Relaxed surfaces of Rb2NaRuBr6 (I4/m)

Miller indices refer to the conventional cell with roughly a = 7.5 Å, c = 10.7 Å. A slab's termination, or an adsorbate's site, needn't be the most stable one. Unless it was free, the lattice is the bulk crystal's, which may come from another functional.

A (101) slab (24 Br, 4 Na, 8 Rb and 4 Ru atoms), relaxed in r2SCAN+rVV10 with the first 18 atoms held:
40
Lattice="7.5027 0 0 -0.3707 13.0144 0 0 0 28.2273" pbc="T T F"
Br 3.332 4.274 12.158
Br 6.898 10.781 12.158
Br 5.716 0.984 12.53
Br 1.78 7.491 12.53
Rb 7.345 4.379 12.574
Rb 3.408 10.886 12.574
Br 1.734 0.653 12.73
Br 5.3 7.16 12.73
Na 3.611 2.25 14.114
Na 7.177 8.757 14.114
Br 5.489 3.847 15.498
Br 1.552 10.354 15.498
Rb 7.38 0.121 15.654
Br 1.506 3.516 15.697
Rb 3.443 6.628 15.654
Br 5.072 10.023 15.697
Br 3.89 0.226 16.069
Br -0.047 6.733 16.069
Na 3.485 10.827 8.224
Br 5.495 12.385 9.205
Br 1.854 5.722 9.366
Br 1.478 12.063 9.528
Br 5.39 5.463 9.611
Rb 3.805 2.125 9.748
Br 3.842 8.698 9.8
Br 0.255 2.227 9.889
Rb -0.201 8.373 9.882
Ru 0.025 0.035 11.007
Ru 3.575 6.462 10.978
Ru 7.197 4.465 17.221
Ru 3.277 11.052 17.249
Br 6.967 2.273 18.339
Rb 7.053 9.142 18.345
Br 3.01 8.816 18.427
Rb 3.417 2.375 18.478
Br 1.461 12.051 18.617
Br 5.373 5.451 18.7
Br 4.997 11.792 18.861
Br 1.355 5.128 19.023
Na 3.365 6.686 20.001

A (110) slab (24 Br, 4 Na, 8 Rb and 4 Ru atoms), relaxed in r2SCAN+rVV10:
40
Lattice="7.5027 0 0 -0.5612 15.2628 0 0 0 26.4122" pbc="T T F"
Br 0.272 0.394 8.033
Br -0.009 8.025 8.033
Rb 3.737 0.21 8.455
Rb 3.456 7.841 8.455
Br 5.59 5.791 9.996
Br 5.31 13.422 9.996
Br 1.614 5.809 10.408
Br 1.334 13.441 10.408
Ru -0.193 7.591 10.468
Ru -0.474 15.222 10.468
Br 5.759 1.71 10.711
Na 3.707 3.837 10.705
Br 5.479 9.341 10.711
Na 3.426 11.469 10.705
Br 1.867 1.695 10.985
Br 1.586 9.326 10.985
Br 7.074 7.171 12.961
Br 6.793 14.802 12.961
Rb -0.004 3.762 13.11
Rb -0.284 11.393 13.11
Rb 3.559 7.579 13.302
Rb 3.279 15.211 13.302
Br 3.985 4.171 13.451
Br 3.704 11.802 13.451
Br 1.969 2.015 15.428
Br 1.689 9.647 15.428
Br 5.58 2 15.701
Na -0.151 7.504 15.707
Br 5.299 9.631 15.701
Na -0.432 15.136 15.707
Ru 3.749 3.751 15.944
Ru 3.468 11.382 15.944
Br 1.941 5.532 16.004
Br 1.661 13.164 16.004
Br 5.468 5.55 16.416
Br 5.188 13.182 16.416
Rb 0.1 3.5 17.957
Rb -0.181 11.131 17.957
Br 3.565 3.316 18.379
Br 3.284 10.947 18.379

A (301) slab (36 Br, 6 Na, 12 Rb and 6 Ru atoms, net moment 1.9 μB), relaxed in r2SCAN+rVV10 with the first 31 atoms held:
60
Lattice="7.4203 0 0 -3.4036 16.7883 0 0 0 32.055" pbc="T T F"
Ru 0.212 7.239 12.404
Br 5.227 1.505 12.781
Br 0.217 9.723 12.885
Rb 3.976 9.893 13.004
Br 1.751 1.315 13.417
Na 0.315 12.552 13.612
Br 2.283 7.001 13.806
Rb 4.074 15.212 14.22
Br 0.413 15.381 14.339
Br -1.193 6.811 14.443
Ru 3.821 1.078 14.82
Br -1.988 12.133 15.197
Br 3.826 3.562 15.3
Rb 0.165 3.732 15.42
Br 1.956 11.943 15.833
Na 3.924 6.391 16.028
Br 5.892 0.84 16.222
Rb 0.263 9.051 16.635
Br 4.022 9.22 16.755
Br 2.416 0.65 16.858
Ru 4.027 11.705 17.235
Br 1.621 5.972 17.612
Br 4.031 14.19 17.716
Rb 0.371 14.359 17.835
Br 5.565 5.782 18.249
Na 0.113 0.23 18.443
Br -1.322 11.467 18.638
Rb 3.872 2.89 19.051
Br 0.211 3.06 19.171
Br 2.622 11.277 19.274
Ru 0.216 5.544 19.651
Br -1.653 13.794 8.227
Br 2.169 13.748 8.387
Rb 0.327 10.9 9.592
Br 4.048 10.986 9.552
Ru 4.055 13.439 9.925
Br 1.71 7.635 10.469
Br 4.063 16.002 10.457
Rb 0.415 15.68 10.668
Br 5.631 7.556 10.98
Na 0.129 1.939 11.242
Br -1.534 13.13 11.665
Br 0.234 4.694 11.932
Br 2.429 13.082 11.882
Rb 3.973 4.809 12.002
Rb 3.912 8.122 19.909
Br 0.166 8.075 20.142
Br 2.032 16.565 20.265
Br -1.397 16.454 20.379
Na 0.305 10.83 20.771
Br 2.326 5.366 21.038
Rb 4.044 13.861 21.291
Br 0.4 13.55 21.475
Br 6.326 5.096 21.797
Ru 0.366 16.004 22.161
Rb 0.055 1.544 22.458
Br 3.707 1.689 22.812
Na 3.962 4.358 22.932
Br 2.225 15.622 23.723
Br -1.403 15.539 23.794

A (213) slab (36 Br, 6 Na, 12 Rb and 6 Ru atoms, net moment 0.3 μB), relaxed in r2SCAN+rVV10 with the first 29 atoms held:
60
Lattice="7.5027 0 0 3.7462 16.2074 0 0 0 31.7157" pbc="T T F"
Rb 4.06 0.788 12.764
Br 6.087 8.95 12.899
Br 9.607 9.317 13.022
Br 7.55 0.54 13.113
Na 7.828 3.341 13.383
Br 8.107 6.142 13.653
Br 9.796 13.573 13.744
Br 5.813 13.94 13.867
Rb 4.094 5.895 14.002
Ru 7.873 8.449 14.62
Rb 4.15 11.004 15.239
Br 2.431 2.959 15.374
Br 5.951 3.325 15.497
Br 7.64 10.756 15.588
Na 7.918 13.557 15.858
Br 4.451 0.151 16.128
Br 6.14 7.582 16.219
Br 2.157 7.949 16.342
Rb 4.184 16.111 16.477
Ru 4.217 2.458 17.095
Rb 7.996 5.012 17.713
Br 10.024 13.175 17.849
Br 6.041 13.542 17.971
Br 3.984 4.765 18.063
Na 4.262 7.566 18.333
Br 4.541 10.367 18.602
Br 2.484 1.59 18.694
Br 6.004 1.957 18.816
Rb 8.031 10.119 18.952
Br 2.212 4.504 8.012
Br 5.805 4.648 8.038
Br 4.125 1.746 9.097
Rb 7.698 1.726 9.327
Ru 4.014 4.141 9.641
Rb 7.789 6.315 10.269
Br 3.883 6.64 10.349
Br 9.725 14.945 10.483
Br 5.794 15.195 10.552
Na 4.047 9.318 11.021
Br 4.22 12.083 11.061
Br 2.266 3.597 11.426
Br 5.753 3.793 11.506
Rb 7.679 12.21 11.568
Ru 4.023 14.432 12.094
Ru 4.32 12.67 19.605
Rb 8.18 15.007 20.03
Br 4.132 15.015 20.649
Na 0.561 1.638 20.693
Br 8.11 4.453 21.003
Br 2.372 7.657 20.986
Br 6.378 7.696 21.04
Br 10.063 11.901 21.249
Rb 4.424 4.45 21.297
Br 6.167 12.189 21.276
Na 7.975 10.138 22.128
Ru 8.139 6.49 22.53
Rb 4.316 8.261 23.762
Br 2.42 5.421 23.861
Br 6.349 5.473 23.895
Br 8.176 8.443 24.197

A (101) slab (12 Br, 2 Na, 4 Rb and 2 Ru atoms, net moment 0.9 μB), relaxed in r2SCAN+rVV10 with the first 9 atoms held:
20
Lattice="7.4203 0 0 -3.6057 6.5795 0 0 0 26.8432" pbc="T T F"
Ru 0 0 11.032
Br 2.071 0.868 12.158
Br 3.81 4.54 12.53
Rb 0.05 4.337 12.574
Br 6.015 1.207 12.73
Na 3.712 2.086 14.114
Br 1.409 2.964 15.498
Br 0.008 6.21 15.697
Rb 3.768 6.413 15.654
Na 0.05 4.44 8.303
Br -2.307 5.428 9.137
Br 0.031 2.066 9.53
Br 1.709 5.78 9.886
Rb 3.943 2.355 9.956
Br 5.361 3.321 15.945
Ru -0.028 4.156 17.233
Br 1.977 5.014 18.392
Rb 3.625 1.857 18.5
Br -0.059 2.072 18.573
Br -1.558 5.308 18.77

A (100) slab (36 Br, 6 Na, 12 Rb and 6 Ru atoms), relaxed in r2SCAN+rVV10 with the first 24 atoms held:
60
Lattice="13.2366 0 0 4.792 12.2573 0 0 0 27.4555" pbc="T T F"
Br 5.86 1.201 11.659
Br 14.874 7.329 11.659
Br 9.716 4.887 12.087
Br 5.494 11.015 12.087
Br 3.503 4.361 12.321
Br 12.517 10.49 12.321
Rb 2.196 1.487 13.725
Na 11.069 3.023 13.728
Rb 6.705 4.56 13.73
Br 13.438 4.734 13.685
Ru 15.576 6.088 13.728
Rb 11.21 7.615 13.725
Na 6.847 9.152 13.728
Rb 15.719 10.689 13.73
Br 9.216 10.862 13.685
Ru 11.354 12.216 13.728
Br 8.699 1.313 13.771
Br 4.477 7.441 13.771
Br 5.398 1.685 15.135
Br 14.413 7.814 15.135
Br 12.422 1.16 15.369
Br 8.2 7.288 15.369
Br 3.041 4.846 15.796
Br 12.055 10.974 15.796
Br 12.24 1.473 8.21
Br 8.017 7.602 8.21
Br 9.996 4.587 8.444
Br 5.774 10.715 8.444
Ru 13.148 0.045 9.983
Br 6.764 4.77 9.999
Ru 8.926 6.174 9.983
Br 15.778 10.898 9.999
Br 2.065 1.458 10.063
Na 4.464 3.045 10.051
Br 11.079 7.587 10.063
Na 13.478 9.174 10.051
Rb 9.089 1.822 10.206
Rb 12.953 4.49 10.177
Rb 4.866 7.951 10.206
Rb 8.73 10.618 10.177
Br 12.11 1.61 11.69
Br 7.887 7.738 11.69
Br 10.028 4.437 15.766
Br 5.806 10.565 15.766
Rb 13.049 4.224 17.25
Rb 8.827 10.353 17.25
Rb 9.185 1.557 17.278
Rb 4.963 7.685 17.278
Na 4.437 3.002 17.404
Br 6.836 4.588 17.393
Na 13.451 9.13 17.404
Br 15.851 10.717 17.393
Br 2.137 1.277 17.457
Ru 8.989 6.001 17.472
Br 11.152 7.406 17.457
Ru 4.767 12.13 17.472
Br 12.142 1.46 19.011
Br 7.919 7.588 19.011
Br 9.898 4.573 19.245
Br 5.676 10.702 19.245

A (321) slab (36 Br, 6 Na, 12 Rb and 6 Ru atoms, net moment 0.3 μB), relaxed in r2SCAN+rVV10 with the first 23 atoms held:
60
Lattice="7.5027 0 0 3.0049 19.8095 0 0 0 27.9587" pbc="T T F"
Br 5.109 11.189 11.91
Na 6.987 13.301 11.999
Br 8.864 15.413 12.089
Rb 3.533 5.235 12.505
Br 4.881 15.277 12.451
Br 7.546 5.576 12.765
Ru 3.095 16.98 13.012
Br 3.142 8.575 13.259
Rb 7.155 8.915 13.518
Br 8.811 18.683 13.572
Br 4.828 18.547 13.935
Na 3.701 0.849 14.024
Br 5.579 2.961 14.114
Br 1.596 2.826 14.476
Rb 3.252 12.593 14.53
Br 7.265 12.933 14.789
Ru 7.312 4.528 15.036
Br 2.861 15.933 15.283
Rb 6.874 16.273 15.543
Br 5.526 6.231 15.597
Br 1.543 6.096 15.959
Na 3.421 8.207 16.049
Br 5.298 10.319 16.138
Br 1.855 1.738 7.406
Br 7.683 19.734 8.074
Na 7.363 0.226 8.568
Br 3.531 10.581 8.665
Ru 3.794 2.2 8.836
Rb 7 10.54 9.002
Br 2.934 4.475 9.28
Br 6.838 13.982 9.251
Br 6.165 2.877 9.417
Rb 3.332 13.775 9.779
Na 7.657 5.445 9.883
Br 1.558 8.013 10.146
Br 5.191 7.897 10.476
Rb 6.784 17.511 10.587
Br 3.289 17.959 10.607
Br 3.247 1.222 11.033
Ru 3.372 9.572 10.96
Br 9.098 11.292 11.608
Rb 7.519 1.27 12.073
Br 8.812 10.195 16.428
Rb 0.068 0.294 16.782
Br 4.103 0.722 16.757
Ru 7.044 11.903 17.083
Br 7.091 3.61 17.346
Br 5.213 13.581 17.591
Rb 3.57 3.998 17.783
Br 8.835 13.467 17.909
Br 5.132 17.774 18.134
Na 3.18 15.705 18.178
Rb 7.085 7.633 18.301
Br 8.584 17.672 18.303
Br 3.557 7.53 18.807
Ru 6.87 19.456 18.906
Rb 3.388 10.929 19.068
Br 6.88 10.874 19.361
Br 2.092 1.187 19.586
Br 5.607 1.004 19.894

A (321) slab (60 Br, 10 Na, 20 Rb and 10 Ru atoms, net moment 0.5 μB), relaxed in r2SCAN+rVV10 with the first 23 atoms held:
100
Lattice="7.5027 0 0 3.0049 19.8095 0 0 0 36.0575" pbc="T T F"
Br 1.543 6.096 15.959
Na 3.421 8.207 16.049
Br 5.298 10.319 16.138
Br 8.818 10.184 16.501
Rb 7.47 0.141 16.554
Br 3.98 0.482 16.814
Ru 7.032 11.886 17.061
Br 7.079 3.481 17.308
Rb 3.589 3.821 17.568
Br 5.245 13.589 17.622
Br 8.765 13.454 17.984
Na 3.14 15.565 18.073
Br 5.018 17.677 18.163
Br 8.537 17.541 18.525
Rb 7.189 7.499 18.579
Br 3.699 7.84 18.839
Ru 6.751 19.244 19.086
Br 6.798 10.839 19.333
Br 1.96 1.137 19.646
Rb 3.308 11.179 19.593
Br 5.48 1.002 20.009
Na 7.357 3.114 20.098
Br 1.732 5.225 20.188
Br 1.973 1.776 7.484
Br 7.779 19.665 8.057
Na 7.492 0.121 8.552
Br 3.378 10.52 8.646
Ru 3.942 2.119 8.904
Rb 6.912 10.486 8.964
Br 6.826 13.978 9.167
Br 6.33 2.731 9.45
Br 3.193 4.407 9.481
Rb 3.37 13.746 9.821
Na 7.951 5.224 9.855
Br 1.421 7.958 10.193
Br 5.056 7.881 10.495
Rb 6.904 17.346 10.557
Br 3.306 17.817 10.56
Br 3.279 1.05 11.009
Ru 3.248 9.542 10.951
Br 8.985 11.264 11.604
Br 4.996 11.188 11.804
Na 6.922 13.279 11.869
Rb 7.554 1.203 12.153
Br 8.98 15.228 12.221
Br 4.973 15.295 12.607
Rb 3.657 5.368 12.748
Br 7.551 5.467 12.725
Ru 3.106 16.952 12.987
Br 3.044 8.616 13.3
Rb 7.06 8.864 13.471
Br 8.685 18.558 13.464
Br 4.792 18.624 13.832
Na 3.741 0.82 13.993
Br 5.59 2.914 14.191
Br 1.718 2.835 14.565
Rb 3.238 12.624 14.581
Br 7.249 12.915 14.774
Ru 7.354 4.511 15.044
Br 2.887 16.055 15.309
Br 5.549 6.225 15.587
Rb 6.855 16.25 15.588
Br 5.264 5.105 20.515
Rb 6.907 14.796 20.646
Br 3.4 14.981 20.771
Ru 3.467 6.784 21.124
Br 6.523 18.209 21.358
Rb 3.008 18.428 21.567
Br 1.683 8.471 21.71
Br 5.18 8.351 22.087
Na 7.01 10.44 22.076
Br 9.01 12.45 22.331
Rb 3.646 2.38 22.65
Br 5.04 12.504 22.752
Br 7.617 2.715 22.888
Ru 3.137 14.157 23.146
Br 3.272 5.686 23.365
Br 8.752 15.82 23.478
Rb 7.256 6.014 23.631
Br 4.792 15.9 23.811
Br 5.709 0.091 24.315
Na 6.826 17.798 24.294
Br 1.715 0.007 24.511
Rb 3.448 10.036 24.786
Br 7.525 10.431 24.856
Ru 7.453 1.698 25.203
Br 2.925 13.445 25.522
Br 5.62 3.359 25.746
Rb 6.782 13.71 25.722
Br 1.741 3.271 26.007
Na 3.564 5.547 26.23
Br 5.508 7.653 26.178
Br 1.459 7.525 26.293
Rb 2.87 17.2 26.31
Ru 7.258 9.296 26.955
Br 6.878 17.086 26.975
Rb 3.764 0.717 27.208
Br 7.325 0.646 27.473
Br 5.499 10.849 27.652
Br 9.006 10.563 28.018

A (114) slab (60 Br, 10 Na, 20 Rb and 10 Ru atoms), relaxed in r2SCAN+rVV10 with the first 52 atoms held:
100
Lattice="12.9661 0 0 4.245 19.1189 0 0 0 30.0358" pbc="T T F"
Br 2.528 4.042 12.329
Br 11.133 13.602 12.329
Br 9.307 4.379 12.375
Br 4.946 13.939 12.375
Ru 3.914 1.963 12.59
Na 1.734 6.743 12.59
Ru 12.52 11.523 12.59
Na 10.34 16.302 12.59
Br 7.128 9.106 12.806
Br 15.733 18.666 12.806
Br 13.906 9.444 12.852
Br 9.546 19.003 12.852
Rb 12.522 2.919 13.807
Br 5.68 3.27 13.808
Br 4.216 7.356 13.8
Rb 10.34 7.707 13.801
Rb 8.161 12.479 13.807
Br 14.286 12.83 13.808
Br 12.821 16.916 13.8
Rb 5.98 17.267 13.801
Br 8.956 1.183 14.756
Br 2.768 1.52 14.802
Br 4.595 10.742 14.756
Br 11.374 11.079 14.802
Na 8.162 3.884 15.018
Ru 5.982 8.663 15.018
Na 3.801 13.443 15.018
Ru 14.587 18.223 15.018
Br 13.556 6.247 15.233
Br 9.195 15.807 15.233
Br 7.368 6.584 15.279
Br 15.974 16.144 15.279
Rb 5.984 0.06 16.235
Br 12.108 0.411 16.236
Br 10.644 4.497 16.227
Rb 3.802 4.848 16.229
Rb 14.589 9.619 16.235
Br 7.748 9.97 16.236
Br 6.283 14.056 16.227
Rb 12.408 14.407 16.229
Br 11.023 7.883 17.184
Br 4.836 8.22 17.23
Br 6.663 17.442 17.184
Br 13.441 17.78 17.23
Na 1.624 1.024 17.446
Ru 12.41 5.804 17.446
Na 10.229 10.584 17.446
Ru 8.049 15.363 17.446
Br 7.017 3.388 17.661
Br 0.83 3.725 17.707
Br 15.623 12.947 17.661
Br 9.436 13.284 17.707
Br 7.223 15.016 8.017
Br 8.64 3.469 8.989
Br 4.081 13.404 8.959
Rb 10.182 13.719 9.228
Rb 8.434 18.072 9.42
Br 8.836 6.89 9.685
Br 4.787 16.674 10.005
Br 11.583 16.859 10.009
Ru 5.999 14.427 10.094
Ru 10.257 4.876 10.187
Br 7.185 12.153 10.219
Na 12.608 0.211 10.27
Na 8.33 9.612 10.289
Br 5.086 2.368 10.407
Br 11.813 2.91 10.37
Br 13.614 12.076 10.408
Br 12.094 6.321 11.086
Rb 14.711 15.293 11.303
Br 2.132 0.619 11.447
Rb 8.246 0.917 11.403
Rb 6.163 5.517 11.422
Br 10.774 10.21 11.367
Rb 3.787 10.957 11.408
Br 7.896 15.454 11.483
Br 4.067 1.873 18.553
Rb 8.176 6.37 18.628
Rb 5.8 11.81 18.614
Rb 3.717 16.41 18.633
Br 9.831 16.707 18.588
Rb 10.218 2.034 18.733
Br 14.156 7.116 18.669
Br 12.835 11.006 18.95
Br 11.315 5.25 19.628
Br 6.877 14.958 19.629
Na 3.633 7.715 19.746
Br 13.117 14.416 19.666
Br 4.778 5.174 19.817
Ru 14.672 12.45 19.849
Na 12.321 17.116 19.766
Ru 5.965 2.899 19.941
Br 0.381 0.468 20.027
Br 7.176 0.652 20.031
Br 3.128 10.437 20.351
Rb 7.775 18.373 20.616
Rb 1.782 3.608 20.807
Br 3.323 13.858 21.047
Br 7.883 3.923 21.077
Br 4.741 2.311 22.018
